Relaxed surfaces of CoSi (P213)

Miller indices refer to the conventional cell with roughly a = 4.4 Å. A slab's termination, or an adsorbate's site, needn't be the most stable one. Unless it was free, the lattice is the bulk crystal's, which may come from another functional.

A (210) slab (24 Co and 24 Si atoms), relaxed in r2SCAN:
48
Lattice="4.383 0 0 0 9.8007 0 0 0 26.8817" pbc="T T F"
Si 1.733 9.081 7.162
Co 3.921 9.385 7.863
Co 2.618 7.14 8.105
Si 2.664 1.41 8.385
Si 0.423 7.312 8.592
Si 1.807 5.18 8.966
Co 0.505 1.657 9.166
Co 1.706 9.159 9.419
Co 2.637 3.192 9.808
Co 3.953 5.534 9.759
Si 3.961 9.601 10.102
Si 2.603 7.274 10.36
Si 0.409 3.501 10.499
Si 1.779 1.192 10.924
Co 0.465 7.627 11.158
Co 1.731 5.26 11.295
Co 3.906 1.623 11.671
Co 2.643 9.024 11.88
Si 3.973 5.679 12.041
Si 2.6 3.385 12.232
Si 0.403 9.372 12.644
Si 1.776 7.024 12.92
Co 0.47 3.723 13.058
Co 1.719 1.352 13.21
Co 3.911 7.468 13.671
Co 2.661 5.098 13.824
Si 3.967 1.796 13.962
Si 2.594 9.25 14.238
Si 0.409 5.436 14.65
Si 1.781 3.141 14.841
Co 0.452 9.597 15.002
Co 1.714 7.198 15.21
Co 3.922 3.561 15.586
Co 2.656 1.194 15.724
Si 3.971 7.629 15.958
Si 2.6 5.319 16.382
Si 0.411 1.546 16.522
Si 1.77 9.021 16.779
Co 1.762 3.286 17.123
Co 0.445 5.629 17.074
Co 3.898 9.463 17.463
Co 2.696 7.164 17.715
Si 3.999 3.641 17.916
Si 2.615 1.509 18.29
Si 0.473 7.411 18.496
Co 0.426 1.68 18.777
Co 1.73 9.236 19.019
Si 3.924 9.54 19.72
